Relaxed structures from a DFT study of H2O adsorbed on bare Cu(111)

They can include metastable forms and reference structures, such as a clean host or a free molecule. Learned potentials proposed many of the starting structures, and made any amorphous part.

A slab (Cu64H2O), relaxed in r2SCAN+rVV10 with the first 32 atoms held:
67
Lattice="10.07 0 0 -5.035 8.7209 0 0 0 23" pbc="T T F"
Cu 0 1.454 5
Cu 2.518 1.454 5
Cu 5.035 1.454 5
Cu 7.553 1.454 5
Cu -1.259 3.634 5
Cu 1.259 3.634 5
Cu 3.776 3.634 5
Cu 6.294 3.634 5
Cu -2.518 5.814 5
Cu 0 5.814 5
Cu 2.518 5.814 5
Cu 5.035 5.814 5
Cu -3.776 7.994 5
Cu -1.259 7.994 5
Cu 1.259 7.994 5
Cu 3.776 7.994 5
Cu 1.259 0.727 7.056
Cu 3.776 0.727 7.056
Cu 6.294 0.727 7.056
Cu 8.811 0.727 7.056
Cu 0 2.907 7.056
Cu 2.518 2.907 7.056
Cu 5.035 2.907 7.056
Cu 7.553 2.907 7.056
Cu -1.259 5.087 7.056
Cu 1.259 5.087 7.056
Cu 3.776 5.087 7.056
Cu 6.294 5.087 7.056
Cu -2.518 7.267 7.056
Cu 0 7.267 7.056
Cu 2.518 7.267 7.056
Cu 5.035 7.267 7.056
Cu 2.479 0.02 9.09
Cu 4.999 0.022 9.091
Cu 7.52 0.022 9.092
Cu 10.034 0.021 9.097
Cu 1.223 2.2 9.094
Cu 3.74 2.2 9.097
Cu 6.258 2.201 9.1
Cu 8.776 2.198 9.092
Cu -0.037 4.395 9.12
Cu 2.482 4.381 9.096
Cu 5 4.381 9.097
Cu 7.516 4.381 9.091
Cu -1.284 6.555 9.115
Cu 1.211 6.555 9.12
Cu 3.741 6.562 9.094
Cu 6.257 6.564 9.09
Cu -0.045 1.478 11.127
Cu 2.473 1.477 11.131
Cu 4.99 1.481 11.133
Cu 7.508 1.479 11.134
Cu -1.317 3.645 11.109
Cu 1.224 3.644 11.117
Cu 3.736 3.657 11.128
Cu 6.247 3.659 11.133
Cu -2.582 5.836 11.108
Cu 2.491 5.839 11.117
Cu 4.992 5.841 11.131
Cu -3.82 8.019 11.126
Cu -1.31 8.039 11.108
Cu 1.22 8.039 11.108
Cu 3.733 8.021 11.127
Cu -0.042 5.838 11.224
O -0.103 5.878 13.434
H -0.968 5.511 13.663
H -0.156 6.817 13.66

A slab (Cu64H2O), relaxed in r2SCAN+rVV10 with the first 32 atoms held:
67
Lattice="10.07 0 0 -5.035 8.7209 0 0 0 23" pbc="T T F"
Cu 0 1.454 5
Cu 2.518 1.454 5
Cu 5.035 1.454 5
Cu 7.553 1.454 5
Cu -1.259 3.634 5
Cu 1.259 3.634 5
Cu 3.776 3.634 5
Cu 6.294 3.634 5
Cu -2.518 5.814 5
Cu 0 5.814 5
Cu 2.518 5.814 5
Cu 5.035 5.814 5
Cu -3.776 7.994 5
Cu -1.259 7.994 5
Cu 1.259 7.994 5
Cu 3.776 7.994 5
Cu 1.259 0.727 7.056
Cu 3.776 0.727 7.056
Cu 6.294 0.727 7.056
Cu 8.811 0.727 7.056
Cu 0 2.907 7.056
Cu 2.518 2.907 7.056
Cu 5.035 2.907 7.056
Cu 7.553 2.907 7.056
Cu -1.259 5.087 7.056
Cu 1.259 5.087 7.056
Cu 3.776 5.087 7.056
Cu 6.294 5.087 7.056
Cu -2.518 7.267 7.056
Cu 0 7.267 7.056
Cu 2.518 7.267 7.056
Cu 5.035 7.267 7.056
Cu 2.478 0.021 9.088
Cu 5 0.022 9.092
Cu 7.519 0.021 9.094
Cu 10.034 0.021 9.097
Cu 1.222 2.2 9.092
Cu 3.74 2.201 9.097
Cu 6.258 2.201 9.1
Cu 8.776 2.198 9.091
Cu -0.036 4.395 9.118
Cu 2.482 4.381 9.095
Cu 5 4.382 9.097
Cu 7.516 4.382 9.091
Cu -1.284 6.555 9.115
Cu 1.211 6.556 9.122
Cu 3.741 6.562 9.094
Cu 6.257 6.564 9.091
Cu -0.045 1.479 11.129
Cu 2.471 1.479 11.131
Cu 4.989 1.483 11.132
Cu 7.508 1.481 11.133
Cu -1.316 3.645 11.106
Cu 1.223 3.645 11.114
Cu 3.735 3.658 11.128
Cu 6.248 3.66 11.133
Cu -2.581 5.838 11.111
Cu 2.491 5.838 11.118
Cu 4.992 5.841 11.131
Cu -3.82 8.021 11.127
Cu -1.312 8.041 11.105
Cu 1.218 8.039 11.114
Cu 3.733 8.021 11.127
Cu -0.042 5.84 11.224
O -0.121 5.85 13.435
H -0.628 5.06 13.667
H -0.696 6.595 13.657

A slab (Cu64H2O), relaxed in r2SCAN+rVV10 with the first 32 atoms held:
67
Lattice="10.07 0 0 -5.035 8.7209 0 0 0 23" pbc="T T F"
Cu 0 1.454 5
Cu 2.518 1.454 5
Cu 5.035 1.454 5
Cu 7.553 1.454 5
Cu -1.259 3.634 5
Cu 1.259 3.634 5
Cu 3.776 3.634 5
Cu 6.294 3.634 5
Cu -2.518 5.814 5
Cu 0 5.814 5
Cu 2.518 5.814 5
Cu 5.035 5.814 5
Cu -3.776 7.994 5
Cu -1.259 7.994 5
Cu 1.259 7.994 5
Cu 3.776 7.994 5
Cu 1.259 0.727 7.056
Cu 3.776 0.727 7.056
Cu 6.294 0.727 7.056
Cu 8.811 0.727 7.056
Cu 0 2.907 7.056
Cu 2.518 2.907 7.056
Cu 5.035 2.907 7.056
Cu 7.553 2.907 7.056
Cu -1.259 5.087 7.056
Cu 1.259 5.087 7.056
Cu 3.776 5.087 7.056
Cu 6.294 5.087 7.056
Cu -2.518 7.267 7.056
Cu 0 7.267 7.056
Cu 2.518 7.267 7.056
Cu 5.035 7.267 7.056
Cu 2.481 0.019 9.094
Cu 4.999 0.02 9.097
Cu 7.516 0.021 9.1
Cu 10.035 0.017 9.091
Cu 1.222 2.214 9.119
Cu 3.741 2.2 9.096
Cu 6.258 2.201 9.097
Cu 8.774 2.2 9.091
Cu -0.025 4.375 9.115
Cu 2.47 4.375 9.12
Cu 5 4.382 9.094
Cu 7.515 4.383 9.09
Cu -1.297 6.561 9.09
Cu 1.223 6.562 9.091
Cu 3.743 6.562 9.093
Cu 6.258 6.561 9.097
Cu -0.059 1.464 11.107
Cu 2.482 1.463 11.116
Cu 4.995 1.476 11.128
Cu 7.506 1.479 11.133
Cu -1.323 3.655 11.109
Cu 3.749 3.658 11.117
Cu 6.25 3.66 11.131
Cu -2.561 5.839 11.126
Cu 4.992 5.84 11.127
Cu -0.052 5.859 11.108
Cu 2.478 5.858 11.111
Cu -3.821 8.018 11.128
Cu -1.304 8.018 11.131
Cu 1.213 8.021 11.133
Cu 3.731 8.019 11.134
Cu 1.217 3.657 11.224
O 1.143 3.674 13.434
H 0.339 3.182 13.653
H 0.95 4.593 13.665

A slab (Cu64H2O), relaxed in rev-vdW-DF2 with the first 32 atoms held:
67
Lattice="10.204 0 0 -5.102 8.8369 0 0 0 23.3059" pbc="T T F"
Cu 0 1.473 5.066
Cu 2.551 1.473 5.066
Cu 5.102 1.473 5.066
Cu 7.653 1.473 5.066
Cu -1.276 3.682 5.066
Cu 1.276 3.682 5.066
Cu 3.826 3.682 5.066
Cu 6.378 3.682 5.066
Cu -2.551 5.891 5.066
Cu 0 5.891 5.066
Cu 2.551 5.891 5.066
Cu 5.102 5.891 5.066
Cu -3.826 8.1 5.066
Cu -1.276 8.1 5.066
Cu 1.276 8.1 5.066
Cu 3.826 8.1 5.066
Cu 1.276 0.737 7.15
Cu 3.826 0.737 7.15
Cu 6.378 0.737 7.15
Cu 8.928 0.737 7.15
Cu 0 2.946 7.15
Cu 2.551 2.946 7.15
Cu 5.102 2.946 7.15
Cu 7.653 2.946 7.15
Cu -1.276 5.155 7.15
Cu 1.276 5.155 7.15
Cu 3.826 5.155 7.15
Cu 6.378 5.155 7.15
Cu -2.551 7.364 7.15
Cu 0 7.364 7.15
Cu 2.552 7.364 7.15
Cu 5.102 7.364 7.15
Cu 2.516 0.019 9.209
Cu 5.069 0.021 9.209
Cu 7.623 0.02 9.21
Cu 10.171 0.019 9.216
Cu 1.242 2.228 9.212
Cu 3.794 2.228 9.216
Cu 6.345 2.229 9.218
Cu 8.897 2.226 9.211
Cu 2.519 4.437 9.214
Cu 5.07 4.438 9.216
Cu 7.62 4.437 9.21
Cu -0.033 4.451 9.238
Cu -1.298 6.641 9.233
Cu 1.231 6.641 9.237
Cu 3.794 6.648 9.212
Cu 6.344 6.649 9.208
Cu -0.039 1.495 11.276
Cu 2.511 1.495 11.279
Cu 5.062 1.498 11.281
Cu 7.614 1.496 11.281
Cu -1.327 3.693 11.259
Cu 1.246 3.691 11.265
Cu 3.791 3.703 11.276
Cu 6.336 3.705 11.281
Cu -2.609 5.911 11.256
Cu 2.529 5.915 11.264
Cu 5.064 5.916 11.279
Cu -3.865 8.123 11.275
Cu -1.32 8.142 11.257
Cu 1.242 8.142 11.256
Cu 3.789 8.125 11.276
Cu -0.037 5.913 11.367
O -0.094 5.973 13.645
H -1.011 5.721 13.866
H -0.032 6.925 13.855

A slab (Cu64H2O), relaxed in vdW-DF2 with the first 32 atoms held:
67
Lattice="10.6168 0 0 -5.3084 9.1944 0 0 0 24.2489" pbc="T T F"
Cu 0 1.533 5.271
Cu 2.655 1.533 5.271
Cu 5.308 1.533 5.271
Cu 7.963 1.533 5.271
Cu -1.327 3.831 5.271
Cu 1.327 3.831 5.271
Cu 3.981 3.831 5.271
Cu 6.636 3.831 5.271
Cu -2.655 6.13 5.271
Cu 0 6.13 5.271
Cu 2.655 6.13 5.271
Cu 5.308 6.13 5.271
Cu -3.981 8.428 5.271
Cu -1.327 8.428 5.271
Cu 1.327 8.428 5.271
Cu 3.981 8.428 5.271
Cu 1.327 0.766 7.439
Cu 3.981 0.766 7.439
Cu 6.636 0.766 7.439
Cu 9.289 0.766 7.439
Cu 0 3.065 7.439
Cu 2.655 3.065 7.439
Cu 5.308 3.065 7.439
Cu 7.963 3.065 7.439
Cu -1.327 5.363 7.439
Cu 1.327 5.363 7.439
Cu 3.981 5.363 7.439
Cu 6.636 5.363 7.439
Cu -2.655 7.662 7.439
Cu 0 7.662 7.439
Cu 2.655 7.662 7.439
Cu 5.308 7.662 7.439
Cu 2.629 0.013 9.58
Cu 5.286 0.014 9.581
Cu 7.942 0.013 9.582
Cu 10.595 0.013 9.587
Cu 1.304 2.31 9.582
Cu 3.959 2.311 9.587
Cu 6.612 2.312 9.588
Cu 9.268 2.308 9.581
Cu -0.023 4.623 9.608
Cu 2.632 4.61 9.585
Cu 5.286 4.61 9.587
Cu 7.939 4.61 9.581
Cu -1.34 6.903 9.605
Cu 1.294 6.903 9.61
Cu 3.959 6.91 9.583
Cu 6.612 6.911 9.58
Cu -0.022 1.543 11.741
Cu 2.631 1.544 11.743
Cu 5.285 1.548 11.744
Cu 7.941 1.545 11.743
Cu -1.361 3.829 11.722
Cu 1.314 3.828 11.726
Cu 3.963 3.841 11.742
Cu 6.611 3.843 11.744
Cu -2.695 6.139 11.723
Cu 2.65 6.141 11.728
Cu 5.287 6.143 11.743
Cu -4.003 8.441 11.74
Cu 3.961 8.441 11.74
Cu -1.356 8.459 11.722
Cu 1.31 8.458 11.725
Cu -0.02 6.142 11.818
O -0.044 6.139 14.303
H -0.729 5.497 14.562
H -0.395 7.005 14.572

A slab (Cu64H2O), relaxed in RPBE with the first 32 atoms held:
67
Lattice="10.3882 0 0 -5.1941 8.9965 0 0 0 23.7268" pbc="T T F"
Cu 0 1.5 5.158
Cu 2.598 1.5 5.158
Cu 5.194 1.5 5.158
Cu 7.792 1.5 5.158
Cu -1.299 3.749 5.158
Cu 1.299 3.749 5.158
Cu 3.895 3.749 5.158
Cu 6.493 3.749 5.158
Cu -2.598 5.998 5.158
Cu 0 5.998 5.158
Cu 2.598 5.998 5.158
Cu 5.194 5.998 5.158
Cu -3.895 8.247 5.158
Cu -1.299 8.247 5.158
Cu 1.299 8.247 5.158
Cu 3.895 8.247 5.158
Cu 1.299 0.75 7.279
Cu 3.895 0.75 7.279
Cu 6.493 0.75 7.279
Cu 9.089 0.75 7.279
Cu 0 2.999 7.279
Cu 2.598 2.999 7.279
Cu 5.194 2.999 7.279
Cu 7.792 2.999 7.279
Cu -1.299 5.248 7.279
Cu 1.299 5.248 7.279
Cu 3.895 5.248 7.279
Cu 6.493 5.248 7.279
Cu -2.598 7.497 7.279
Cu 0 7.497 7.279
Cu 2.598 7.497 7.279
Cu 5.194 7.497 7.279
Cu 2.562 0.019 9.375
Cu 5.159 0.021 9.375
Cu 7.758 0.02 9.375
Cu 10.354 0.02 9.379
Cu 1.264 2.269 9.377
Cu 3.861 2.268 9.379
Cu 6.458 2.269 9.38
Cu 9.056 2.268 9.377
Cu -0.035 4.527 9.395
Cu 2.563 4.518 9.379
Cu 5.16 4.518 9.379
Cu 7.756 4.517 9.375
Cu -1.326 6.763 9.391
Cu 1.257 6.763 9.393
Cu 3.861 6.768 9.377
Cu 6.457 6.768 9.374
Cu -0.042 1.522 11.47
Cu 2.556 1.522 11.472
Cu 5.152 1.524 11.473
Cu 7.749 1.523 11.473
Cu -1.348 3.766 11.462
Cu 1.263 3.764 11.465
Cu 3.857 3.771 11.471
Cu 6.449 3.772 11.473
Cu -2.65 6.02 11.459
Cu -0.042 6.022 11.536
Cu 2.565 6.022 11.463
Cu 5.153 6.022 11.472
Cu -3.937 8.27 11.471
Cu -1.344 8.28 11.462
Cu 1.26 8.281 11.458
Cu 3.854 8.271 11.471
O -0.069 6.069 14.273
H -1.03 6.12 14.412
H 0.236 6.982 14.408
